Relaxed structures from a DFT study of interstitial C at the coincidence interface of B20 CoSi(001) with Ti(0001)

They can include metastable forms and reference structures, such as a clean host or a free molecule. Learned potentials proposed many of the starting structures, and made any amorphous part.

A periodic cell (CCo72Si72Ti60), relaxed in r2SCAN with the first 39 atoms held:
205
Lattice="8.7644 0 0 -4.3822 13.1466 0 -0.5568 0.8516 22.4265" pbc="T T T"
Ti 0.111 4.222 18.52
Ti 4.551 6.603 18.522
Ti 4.428 11.947 18.452
Ti 4.497 1.356 18.684
Ti 0.084 9.249 18.672
Ti 2.911 4.484 18.986
Ti -1.334 6.698 18.956
Ti -2.708 9.281 19.018
Ti 7.466 1.507 19.138
Ti 1.796 1.921 19.108
Ti 3.014 9.566 19.143
Ti 6.134 4.07 19.152
Ti 1.827 7.018 19.178
Ti 1.752 12.111 19.162
Ti -1.797 12.254 19.228
Si -0.18 3.221 20.836
Si 4.22 3.202 20.804
Co 0.727 5.451 20.755
Co 5.112 5.558 20.763
Si 4.209 7.787 20.784
Co 0.681 0.978 20.904
Co 5.21 1.097 20.881
Si -0.12 7.792 20.871
Co 0.829 9.996 20.851
Co 5.079 10.062 20.914
Si 4.046 12.08 20.899
Si -0.081 12.095 21.037
Si 2.914 1.052 21.503
Si -1.48 5.448 21.462
Si 2.891 5.506 21.492
Si -1.456 9.915 21.501
Co 2.01 3.299 21.65
Co -2.36 7.752 21.628
Co 6.377 3.297 21.727
Co 2.012 7.764 21.725
Si 7.277 1.048 21.767
Si 2.903 9.891 21.763
Co -2.349 12.098 21.817
Co 1.991 12.1 21.922
Co 0.367 5.916 0.53
Co 4.756 5.944 0.517
Co 0.405 1.54 0.606
Co 4.741 1.516 0.561
Si 1.249 3.777 0.567
Si 5.616 3.786 0.574
Si 1.238 8.166 0.649
Si 5.649 8.182 0.617
Co 0.362 10.274 0.669
Co 4.764 10.344 0.684
Si -3.125 12.532 0.713
Si 1.221 12.55 0.731
Si 2.616 1.586 1.422
Co 3.488 3.725 1.446
Si -1.777 5.957 1.357
Si 2.616 5.952 1.399
Si 6.986 1.593 1.456
Co -0.892 3.723 1.462
Co -0.902 8.102 1.495
Co 3.496 8.103 1.519
Si -1.768 10.339 1.49
Si 2.617 10.344 1.548
Co -0.899 12.503 1.555
Co 3.488 12.505 1.585
Co 1.286 4.639 2.738
Co 5.661 4.647 2.731
Co 1.288 0.287 2.825
Co 5.662 0.286 2.827
Si 0.411 2.416 2.827
Si 4.785 2.416 2.82
Si 0.409 6.772 2.792
Si 4.803 6.776 2.8
Co 1.278 9.015 2.805
Co 5.663 9.021 2.797
Si 0.408 11.179 2.88
Si 4.804 11.184 2.891
Si -0.966 4.595 3.6
Si 3.425 4.591 3.608
Si -0.959 8.977 3.644
Si 3.418 0.229 3.682
Si 7.799 0.23 3.697
Co 2.559 2.458 3.695
Co 6.929 2.46 3.698
Co -1.835 6.828 3.663
Co 2.55 6.827 3.668
Si 3.43 8.976 3.664
Co -1.827 11.231 3.731
Co 2.548 11.232 3.745
Co 0.352 5.907 4.932
Co 4.739 5.908 4.946
Co 0.355 1.546 4.996
Co 4.737 1.546 4.999
Si 1.225 3.769 4.996
Si 5.601 3.772 5.011
Si 1.227 8.158 5.002
Si 5.608 8.157 5.01
Co 0.348 10.31 5.001
Co 4.736 10.313 5.009
Si -3.155 12.551 5.074
Si 1.223 12.553 5.072
Si -1.798 5.954 5.794
Si 2.597 5.954 5.795
Si 2.59 1.588 5.869
Si 6.967 1.586 5.871
Co -0.922 3.712 5.86
Co 3.468 3.717 5.881
Co -0.926 8.123 5.854
Co 3.46 8.115 5.869
Si -1.79 10.37 5.866
Si 2.6 10.361 5.867
Co -0.921 12.51 5.935
Co 3.462 12.503 5.942
Co 1.273 4.639 7.117
Si 0.401 6.792 7.125
Co 1.271 9.032 7.141
Co 5.631 9.042 7.148
Co 1.275 0.273 7.221
Co 5.639 4.639 7.157
Si 4.76 6.78 7.183
Co 1.278 13.419 7.226
Si 0.393 2.405 7.251
Si 4.777 2.407 7.275
Si 0.396 11.189 7.254
Si 4.778 11.194 7.301
Si -0.988 4.581 7.954
Si 3.408 4.601 8.02
Co 2.539 6.815 8.009
Co -1.853 6.862 7.986
Si -0.99 8.979 8.003
Si 3.408 8.986 8.032
Co 2.553 2.459 8.107
Co 6.911 2.473 8.141
Co -1.853 11.227 8.133
Co 2.54 11.202 8.123
Si -0.976 13.359 8.108
Si 3.411 13.359 8.107
Co 0.289 5.909 9.204
Co 4.689 5.928 9.341
Si 1.186 8.115 9.331
Si 5.578 8.158 9.334
Co 0.323 10.233 9.338
Co 0.333 1.55 9.429
Si 1.196 3.814 9.401
Co 4.736 10.277 9.449
Co 4.721 1.514 9.457
Si 1.217 12.474 9.549
Si 5.579 3.758 9.578
Si -3.14 12.521 9.66
Si -1.848 5.951 10.027
Si 2.379 5.965 10.201
Co 3.395 8.027 10.186
Si 2.549 1.593 10.286
Si 6.938 1.609 10.313
Co -0.916 3.792 10.275
Co 3.384 3.867 10.276
Co -0.903 8.027 10.29
Si -1.775 10.197 10.256
Si 2.506 10.223 10.273
Co 3.434 12.406 10.327
Co -0.927 12.497 10.346
Ti 0.012 5.778 11.841
C -1.848 6.841 11.799
Ti 5.504 5.17 11.909
Ti 1.587 8.307 11.912
Ti 0.288 10.85 11.933
Ti 0.069 0.579 12
Ti 4.534 2.639 12.032
Ti 1.415 3.206 11.991
Ti 5.028 8.041 11.962
Ti 1.321 13.348 12.081
Ti -3.022 11.181 12.167
Ti 7.397 3.155 12.507
Ti -1.399 13.57 12.541
Ti 3.056 5.941 12.585
Ti -1.175 8.742 12.583
Ti 3.058 11.172 12.588
Ti -1.55 6.431 14.046
Ti 7.293 1.101 14.322
Ti 1.255 1.606 14.337
Ti 2.996 3.737 14.273
Ti 1.191 6.856 14.309
Ti 3.012 8.961 14.275
Ti 5.619 4.132 14.397
Ti -3.142 9.496 14.357
Ti -1.366 11.597 14.387
Ti 1.242 12.068 14.445
Ti 0.257 4.276 14.555
Ti 4.635 1.538 14.725
Ti 4.661 6.834 14.677
Ti -4.074 12.148 14.698
Ti 0.384 9.512 14.758
Ti 2.84 5.686 16.386
Ti -1.547 8.265 16.427
Ti 7.24 3.012 16.478
Ti 2.8 10.899 16.454
Ti -1.564 13.553 16.565
Ti 1.869 3.109 16.686
Ti 6.3 5.62 16.678
Ti 0.211 6.175 16.717
Ti 0.205 0.921 16.793
Ti 1.895 8.322 16.754
Ti 4.52 8.76 16.787
Ti -2.497 10.914 16.794
Ti 1.921 13.571 16.796
Ti 4.52 3.503 16.852
Ti 0.138 11.425 16.918

A periodic cell (CCo72Si72Ti60), relaxed in r2SCAN with the first 39 atoms held:
205
Lattice="8.7644 0 0 -4.3822 13.1466 0 -0.5568 0.8516 22.4265" pbc="T T T"
Ti 0.111 4.222 18.52
Ti 4.551 6.603 18.522
Ti 4.428 11.947 18.452
Ti 4.497 1.356 18.684
Ti 0.084 9.249 18.672
Ti 2.911 4.484 18.986
Ti -1.334 6.698 18.956
Ti -2.708 9.281 19.018
Ti 7.466 1.507 19.138
Ti 1.796 1.921 19.108
Ti 3.014 9.566 19.143
Ti 6.134 4.07 19.152
Ti 1.827 7.018 19.178
Ti 1.752 12.111 19.162
Ti -1.797 12.254 19.228
Si -0.18 3.221 20.836
Si 4.22 3.202 20.804
Co 0.727 5.451 20.755
Co 5.112 5.558 20.763
Si 4.209 7.787 20.784
Co 0.681 0.978 20.904
Co 5.21 1.097 20.881
Si -0.12 7.792 20.871
Co 0.829 9.996 20.851
Co 5.079 10.062 20.914
Si 4.046 12.08 20.899
Si -0.081 12.095 21.037
Si 2.914 1.052 21.503
Si -1.48 5.448 21.462
Si 2.891 5.506 21.492
Si -1.456 9.915 21.501
Co 2.01 3.299 21.65
Co -2.36 7.752 21.628
Co 6.377 3.297 21.727
Co 2.012 7.764 21.725
Si 7.277 1.048 21.767
Si 2.903 9.891 21.763
Co -2.349 12.098 21.817
Co 1.991 12.1 21.922
Co 0.379 5.917 0.529
Co 4.767 5.945 0.515
Co 0.415 1.541 0.605
Co 4.752 1.519 0.561
Si 1.26 3.78 0.569
Si 5.628 3.79 0.575
Si 1.249 8.17 0.648
Si 5.66 8.186 0.616
Co 0.373 10.277 0.668
Co 4.776 10.347 0.682
Si -3.112 12.537 0.714
Si 1.233 12.555 0.732
Si 2.63 1.592 1.422
Co 3.503 3.728 1.448
Si -1.762 5.961 1.356
Si 2.631 5.956 1.397
Si 7.003 1.6 1.457
Co -0.876 3.726 1.465
Co -0.887 8.105 1.494
Co 3.512 8.106 1.517
Si -1.752 10.345 1.488
Si 2.634 10.35 1.547
Co -0.884 12.509 1.556
Co 3.504 12.511 1.586
Co 1.311 4.643 2.74
Co 5.686 4.65 2.732
Co 1.313 0.295 2.826
Co 5.687 0.294 2.828
Si 0.437 2.424 2.829
Si 4.81 2.424 2.822
Si 0.433 6.777 2.788
Si 4.829 6.782 2.797
Co 1.304 9.02 2.802
Co 5.689 9.027 2.794
Si 0.434 11.187 2.876
Si 4.83 11.192 2.887
Si -0.938 4.601 3.604
Si 3.454 4.598 3.61
Si -0.93 8.986 3.639
Si 3.446 0.24 3.683
Si 7.831 0.241 3.699
Co 2.585 2.468 3.699
Co 6.957 2.469 3.702
Co -1.807 6.834 3.659
Co 2.578 6.833 3.662
Si 3.462 8.985 3.659
Co -1.8 11.242 3.727
Co 2.579 11.242 3.74
Co 0.387 5.914 4.929
Co 4.778 5.916 4.941
Co 0.393 1.558 5.003
Co 4.773 1.556 5.001
Si 1.258 3.779 5.008
Si 5.636 3.782 5.016
Si 1.267 8.166 4.992
Si 5.651 8.169 5.01
Co 0.385 10.32 4.993
Co 4.779 10.322 5.003
Si -3.116 12.565 5.076
Si 1.262 12.565 5.068
Si -1.758 5.966 5.795
Si 2.638 5.96 5.786
Co -0.885 8.132 5.845
Si 2.628 1.605 5.878
Si 7.013 1.602 5.875
Co -0.882 3.726 5.877
Co 3.505 3.728 5.891
Co 3.51 8.124 5.856
Si -1.751 10.382 5.86
Si 2.651 10.375 5.856
Co -0.88 12.525 5.933
Co 3.507 12.514 5.944
Co 1.32 4.652 7.131
Si 0.444 6.805 7.117
Co 1.33 9.054 7.115
Co 1.322 0.289 7.226
Co 5.717 0.284 7.218
Co 5.69 4.653 7.157
Si 4.828 6.807 7.181
Co -3.067 9.051 7.155
Si 0.453 11.205 7.239
Si 0.444 2.426 7.275
Si 4.828 2.424 7.271
Si 4.831 11.2 7.3
Si -0.955 4.608 7.984
Si 3.453 4.625 8.038
Co 2.598 6.826 7.962
Co -1.803 6.885 7.993
Si -0.928 9.004 7.978
Si 3.487 8.99 8.014
Co 2.606 2.486 8.14
Co 6.967 2.481 8.147
Co -1.8 11.246 8.122
Co 2.606 11.198 8.114
Si -0.924 13.373 8.101
Si 3.472 13.368 8.115
Co 0.352 5.941 9.193
Co 4.789 5.944 9.323
Si 1.301 8.164 9.267
Co 0.397 10.262 9.32
Co 4.795 1.517 9.432
Co 4.794 10.264 9.449
Co 0.398 1.563 9.456
Si 1.26 3.843 9.459
Si 5.694 8.139 9.517
Si 1.285 12.475 9.506
Si 5.645 3.774 9.575
Si -3.078 12.537 9.665
Si -1.722 6.035 10.108
Co 3.465 7.999 10.143
Si 2.413 6.021 10.155
Co -0.761 8.075 10.19
Si -1.729 10.209 10.21
Si 2.644 1.565 10.286
Si 6.991 1.588 10.316
Co -0.859 3.793 10.3
Co 3.442 3.971 10.336
Si 2.565 10.226 10.309
Co 3.49 12.414 10.315
Co -0.842 12.487 10.34
Ti 5.417 5.253 11.838
Ti 0.11 5.654 11.946
Ti 1.398 8.288 11.863
Ti 0.088 0.561 12.033
Ti 4.741 2.46 11.967
Ti 1.624 3.16 12.033
Ti 0.173 10.753 11.982
Ti 1.354 13.217 12.044
Ti 4.44 8.473 12.102
Ti -3.041 11.197 12.124
C 3.679 4.104 12.367
Ti -1.424 8.519 12.402
Ti 7.453 3.192 12.504
Ti 2.9 5.986 12.616
Ti 3.032 11.137 12.641
Ti -1.393 13.536 12.561
Ti -1.567 6.297 14.142
Ti 7.243 1.073 14.299
Ti 2.948 3.661 14.301
Ti 5.528 4.112 14.285
Ti 1.074 6.862 14.33
Ti 2.854 8.979 14.297
Ti -3.177 9.495 14.339
Ti 1.199 1.558 14.361
Ti -1.425 11.598 14.4
Ti 1.185 12.019 14.452
Ti 0.258 4.233 14.602
Ti 4.643 6.89 14.64
Ti 4.629 1.482 14.749
Ti 0.211 9.465 14.676
Ti -4.121 12.13 14.717
Ti 7.192 3.009 16.447
Ti 2.815 5.699 16.375
Ti -1.604 8.239 16.439
Ti 2.766 10.899 16.483
Ti -1.596 13.55 16.574
Ti 1.855 3.103 16.715
Ti 6.261 5.604 16.665
Ti 0.186 6.166 16.737
Ti 0.175 0.928 16.806
Ti 4.504 3.501 16.832
Ti 1.841 8.332 16.753
Ti 4.483 8.762 16.8
Ti -2.528 10.904 16.787
Ti 1.904 13.552 16.8
Ti 0.101 11.413 16.915

A periodic cell (CCo72Si72Ti60), relaxed in r2SCAN with the first 39 atoms held:
205
Lattice="8.7644 0 0 -4.3822 13.1466 0 -0.5568 0.8516 22.4265" pbc="T T T"
Ti 0.111 4.222 18.52
Ti 4.551 6.603 18.522
Ti 4.428 11.947 18.452
Ti 4.497 1.356 18.684
Ti 0.084 9.249 18.672
Ti 2.911 4.484 18.986
Ti -1.334 6.698 18.956
Ti -2.708 9.281 19.018
Ti 7.466 1.507 19.138
Ti 1.796 1.921 19.108
Ti 3.014 9.566 19.143
Ti 6.134 4.07 19.152
Ti 1.827 7.018 19.178
Ti 1.752 12.111 19.162
Ti -1.797 12.254 19.228
Si -0.18 3.221 20.836
Si 4.22 3.202 20.804
Co 0.727 5.451 20.755
Co 5.112 5.558 20.763
Si 4.209 7.787 20.784
Co 0.681 0.978 20.904
Co 5.21 1.097 20.881
Si -0.12 7.792 20.871
Co 0.829 9.996 20.851
Co 5.079 10.062 20.914
Si 4.046 12.08 20.899
Si -0.081 12.095 21.037
Si 2.914 1.052 21.503
Si -1.48 5.448 21.462
Si 2.891 5.506 21.492
Si -1.456 9.915 21.501
Co 2.01 3.299 21.65
Co -2.36 7.752 21.628
Co 6.377 3.297 21.727
Co 2.012 7.764 21.725
Si 7.277 1.048 21.767
Si 2.903 9.891 21.763
Co -2.349 12.098 21.817
Co 1.991 12.1 21.922
Co 0.373 5.929 0.534
Co 4.762 5.956 0.519
Co 4.747 1.533 0.562
Co 0.408 1.557 0.607
Si 1.257 3.794 0.572
Si 5.625 3.803 0.578
Si 1.245 8.179 0.649
Si 5.657 8.195 0.618
Co 0.368 10.287 0.669
Co 4.771 10.357 0.682
Si -3.116 12.551 0.712
Si 1.23 12.569 0.729
Si 2.625 1.617 1.424
Si -1.768 5.98 1.361
Si 2.625 5.975 1.404
Si 6.998 1.624 1.458
Co -0.884 3.752 1.47
Co 3.496 3.753 1.453
Co -0.893 8.122 1.498
Co 3.505 8.123 1.521
Si -1.758 10.363 1.49
Si 2.628 10.367 1.548
Co -0.891 12.533 1.552
Co 3.496 12.534 1.584
Co 1.3 4.675 2.749
Co 5.677 4.682 2.739
Co 1.301 0.33 2.818
Co 5.674 0.329 2.82
Si 0.428 2.461 2.832
Si 4.802 2.46 2.826
Si 0.424 6.802 2.801
Si 4.819 6.807 2.807
Co 1.293 9.043 2.802
Co 5.678 9.051 2.794
Si 0.424 11.215 2.868
Si 4.82 11.221 2.88
Si -0.945 4.641 3.618
Si 3.443 4.639 3.622
Si -0.941 9.016 3.64
Si 3.437 0.287 3.675
Si 7.818 0.289 3.69
Co 2.572 2.517 3.701
Co 6.945 2.518 3.705
Co -1.816 6.865 3.671
Co 2.567 6.865 3.676
Si 3.448 9.015 3.66
Co -1.813 11.281 3.717
Co 2.563 11.282 3.73
Co 0.372 1.618 5.004
Co 4.756 1.614 5.004
Si 1.247 3.832 5.033
Si 5.628 3.833 5.037
Co 0.375 5.959 4.957
Co 4.763 5.959 4.963
Si 1.25 8.204 5.001
Si 5.632 8.203 5.007
Co 0.371 10.363 4.983
Co 4.76 10.366 4.992
Si -3.131 12.625 5.056
Si 1.247 12.621 5.056
Si -1.771 6.018 5.824
Si 2.623 6.016 5.824
Si -1.762 10.435 5.84
Si 2.626 10.43 5.841
Si 2.613 1.672 5.876
Si 6.996 1.669 5.882
Co -0.899 3.789 5.91
Co 3.491 3.794 5.912
Co -0.898 8.173 5.855
Co 3.492 8.165 5.867
Co -0.898 12.589 5.913
Co 3.481 12.588 5.92
Co -3.079 9.104 7.126
Co 1.299 9.111 7.117
Co 1.296 0.366 7.204
Co 5.686 0.358 7.208
Co 1.305 4.724 7.171
Co 5.671 4.72 7.194
Si 0.429 6.864 7.166
Si 4.812 6.858 7.219
Si 0.43 11.27 7.214
Si 4.818 11.284 7.218
Si 0.415 2.497 7.298
Si 4.807 2.495 7.29
Si -0.966 4.686 8.04
Co -1.815 6.945 8.034
Co 2.599 6.923 8.034
Si -0.949 9.077 7.968
Si 3.446 9.081 7.981
Si 3.432 0.306 8.079
Co 2.567 2.554 8.137
Si 3.45 4.692 8.069
Co -1.817 11.335 8.069
Co 2.565 11.286 8.073
Si 3.444 13.437 8.104
Co 6.941 2.553 8.173
Co 0.328 6.039 9.28
Si 1.259 8.256 9.305
Co 0.373 10.347 9.3
Co 4.779 10.376 9.28
Co 4.747 1.58 9.441
Co 4.754 6.04 9.422
Si 5.668 8.264 9.424
Co 0.363 1.613 9.47
Si 1.231 3.914 9.519
Si 1.246 12.559 9.486
Si 5.616 3.844 9.615
Si -3.115 12.598 9.638
Si -1.764 10.327 10.148
Si 2.473 6.113 10.199
Si -1.787 6.158 10.224
Co -0.818 8.206 10.236
Co 3.46 8.254 10.177
Si 2.608 1.629 10.269
Si 6.964 1.644 10.347
Co -0.898 3.869 10.334
Co 3.418 3.958 10.306
Si 2.552 10.373 10.32
Co 3.457 12.44 10.275
Co -0.89 12.52 10.32
Ti 0.207 5.558 11.929
Ti 1.56 8.256 11.898
Ti -3.545 10.72 11.886
Ti 4.524 2.605 12.018
Ti 5.58 5.064 12.02
Ti 4.911 7.699 11.998
C 3.515 9.301 11.957
Ti 0.077 10.756 11.968
Ti 1.226 13.318 12.033
Ti 1.38 2.969 12.063
Ti -4.382 13.516 12.116
Ti 7.395 3.085 12.54
Ti -1.261 8.399 12.485
Ti -1.506 13.555 12.522
Ti 3.018 5.682 12.595
Ti 2.793 11.148 12.754
Ti -1.478 6.227 14.193
Ti 3.024 8.843 14.165
Ti 7.216 1.002 14.317
Ti 2.963 3.636 14.306
Ti 1.212 6.783 14.313
Ti -3.127 9.364 14.311
Ti -1.516 11.52 14.323
Ti 1.182 1.509 14.395
Ti 5.606 4.026 14.44
Ti 1.049 12.05 14.464
Ti 0.279 4.181 14.61
Ti 0.311 9.435 14.647
Ti 4.565 1.486 14.73
Ti 4.715 6.718 14.655
Ti -4.145 12.047 14.693
Ti 2.851 5.65 16.384
Ti -1.553 8.216 16.425
Ti 2.744 10.86 16.433
Ti 7.233 2.966 16.496
Ti -1.595 13.489 16.562
Ti 1.873 3.063 16.711
Ti 6.309 5.577 16.712
Ti 0.231 6.147 16.738
Ti 1.876 8.297 16.73
Ti 0.174 0.876 16.808
Ti 4.508 8.719 16.757
Ti -2.543 10.866 16.751
Ti 1.883 13.523 16.797
Ti 4.516 3.468 16.868
Ti 0.088 11.369 16.907

A periodic cell (CCo72Si72Ti60), relaxed in r2SCAN with the first 39 atoms held:
205
Lattice="8.7644 0 0 -4.3822 13.1466 0 -0.5568 0.8516 22.4265" pbc="T T T"
Ti 0.111 4.222 18.52
Ti 4.551 6.603 18.522
Ti 4.428 11.947 18.452
Ti 4.497 1.356 18.684
Ti 0.084 9.249 18.672
Ti 2.911 4.484 18.986
Ti -1.334 6.698 18.956
Ti -2.708 9.281 19.018
Ti 7.466 1.507 19.138
Ti 1.796 1.921 19.108
Ti 3.014 9.566 19.143
Ti 6.134 4.07 19.152
Ti 1.827 7.018 19.178
Ti 1.752 12.111 19.162
Ti -1.797 12.254 19.228
Si -0.18 3.221 20.836
Si 4.22 3.202 20.804
Co 0.727 5.451 20.755
Co 5.112 5.558 20.763
Si 4.209 7.787 20.784
Co 0.681 0.978 20.904
Co 5.21 1.097 20.881
Si -0.12 7.792 20.871
Co 0.829 9.996 20.851
Co 5.079 10.062 20.914
Si 4.046 12.08 20.899
Si -0.081 12.095 21.037
Si 2.914 1.052 21.503
Si -1.48 5.448 21.462
Si 2.891 5.506 21.492
Si -1.456 9.915 21.501
Co 2.01 3.299 21.65
Co -2.36 7.752 21.628
Co 6.377 3.297 21.727
Co 2.012 7.764 21.725
Si 7.277 1.048 21.767
Si 2.903 9.891 21.763
Co -2.349 12.098 21.817
Co 1.991 12.1 21.922
Co 0.375 5.916 0.528
Co 4.764 5.944 0.514
Co 0.413 1.536 0.603
Co 4.749 1.514 0.559
Si 1.256 3.777 0.564
Si 5.624 3.787 0.571
Si 1.246 8.168 0.649
Si 5.657 8.183 0.617
Co 0.37 10.274 0.669
Co 4.772 10.343 0.684
Si -3.117 12.531 0.714
Si 1.229 12.549 0.732
Si 2.626 1.582 1.42
Co 3.499 3.722 1.443
Si -1.766 5.958 1.354
Si 2.627 5.952 1.395
Si 6.997 1.591 1.454
Co -0.881 3.721 1.459
Co -0.892 8.103 1.494
Co 3.507 8.104 1.518
Si -1.757 10.339 1.49
Si 2.628 10.344 1.549
Co -0.888 12.499 1.556
Co 3.499 12.502 1.586
Co 1.303 4.636 2.732
Co 5.679 4.644 2.725
Co 1.307 0.281 2.826
Co 5.68 0.28 2.828
Si 0.428 2.411 2.82
Si 4.802 2.411 2.816
Si 0.426 6.773 2.786
Si 4.822 6.778 2.795
Co 1.296 9.015 2.806
Co 5.681 9.021 2.798
Si 0.426 11.177 2.884
Si 4.821 11.181 2.893
Si -0.947 4.593 3.593
Si 3.445 4.589 3.599
Si -0.938 8.978 3.646
Si 3.439 0.221 3.684
Si 7.818 0.223 3.698
Co 2.578 2.45 3.687
Co 6.949 2.453 3.692
Co -1.815 6.83 3.656
Co 2.569 6.829 3.659
Si 3.451 8.977 3.665
Co -1.807 11.226 3.735
Co 2.569 11.227 3.75
Co 0.375 5.907 4.92
Co 4.766 5.909 4.933
Co 0.379 1.537 4.987
Co 4.767 1.537 4.993
Si 1.247 3.766 4.977
Si 5.626 3.767 4.997
Si 1.255 8.158 5.003
Si 5.639 8.159 5.016
Co 0.376 10.307 5.008
Co 4.763 10.308 5.014
Si -3.129 12.543 5.077
Si 1.251 12.547 5.082
Si -1.768 5.955 5.782
Si 2.627 5.951 5.776
Si 2.622 1.576 5.859
Si 6.991 1.579 5.869
Co -0.894 3.707 5.851
Co 3.497 3.706 5.856
Co -0.897 8.124 5.855
Co 3.491 8.113 5.867
Si -1.763 10.366 5.876
Si 2.633 10.36 5.878
Co -0.888 12.5 5.944
Co 3.492 12.494 5.95
Co 1.297 4.637 7.088
Co 5.682 4.635 7.124
Si 0.429 6.789 7.124
Co 1.313 9.034 7.144
Si 0.425 2.39 7.216
Si 4.807 6.791 7.175
Co -3.087 9.036 7.167
Co -3.072 13.408 7.22
Co 1.309 13.418 7.244
Si 4.81 2.404 7.279
Si 0.436 11.188 7.278
Si 4.811 11.18 7.317
Si -0.967 4.588 7.95
Si 3.453 4.599 7.965
Co 2.574 6.791 7.978
Co -1.819 6.869 7.97
Si -0.948 8.985 8.007
Si 3.461 8.957 8.041
Co 2.6 2.436 8.081
Co 6.942 2.475 8.137
Co -1.815 11.22 8.148
Si 3.445 13.347 8.108
Si -0.937 13.358 8.115
Co 2.58 11.194 8.16
Co 0.347 5.897 9.204
Si 1.24 3.794 9.28
Co 4.758 5.903 9.287
Si 1.266 8.109 9.305
Co 0.382 1.547 9.392
Co 0.381 10.23 9.37
Co 4.718 1.529 9.5
Si 5.666 8.104 9.516
Co 4.77 10.236 9.467
Si 5.635 3.758 9.636
Si -3.104 12.53 9.649
Si 1.26 12.471 9.601
Si -1.773 5.946 10.003
Co 3.423 3.865 10.182
Si 2.41 5.908 10.187
Co 3.437 7.924 10.17
Co -0.808 8.021 10.233
Si 6.98 1.618 10.286
Co -0.847 3.76 10.259
Si -1.748 10.191 10.26
Si 2.576 10.189 10.323
Co 3.491 12.422 10.347
Si 2.549 1.636 10.381
Co -0.9 12.494 10.363
Ti 0.215 0.827 11.897
Ti 1.364 3.722 11.867
Ti 5.48 5.453 11.908
Ti 1.431 8.314 11.892
Ti -0.22 5.882 12
Ti 0.25 10.807 11.982
Ti 4.372 2.733 12.054
Ti 4.457 8.479 12.103
Ti -3.059 11.245 12.138
Ti 1.434 13.428 12.109
C 2.248 1.985 12.379
Ti 7.305 3.234 12.479
Ti -1.403 8.578 12.465
Ti 3.003 5.96 12.618
Ti 3.081 11.242 12.61
Ti -1.231 13.31 12.58
Ti 2.924 3.713 14.237
Ti -1.573 6.401 14.236
Ti 7.328 1.102 14.319
Ti 1.259 1.598 14.291
Ti 5.534 4.18 14.338
Ti 1.13 6.832 14.306
Ti 2.868 9.015 14.29
Ti -3.197 9.515 14.361
Ti 1.211 12.046 14.42
Ti -1.399 11.526 14.468
Ti 0.219 4.262 14.59
Ti 4.622 6.89 14.64
Ti 4.702 1.542 14.725
Ti 0.254 9.449 14.697
Ti -4.073 12.169 14.729
Ti 2.818 5.693 16.37
Ti 7.191 3.02 16.461
Ti -1.59 8.28 16.47
Ti 2.783 10.916 16.476
Ti -1.564 13.563 16.542
Ti 1.859 3.11 16.669
Ti 6.263 5.627 16.695
Ti 0.196 6.186 16.738
Ti 0.2 0.937 16.785
Ti 4.499 3.515 16.843
Ti 1.859 8.338 16.755
Ti 4.485 8.77 16.804
Ti -2.521 10.92 16.81
Ti 1.918 13.562 16.801
Ti 0.123 11.416 16.923
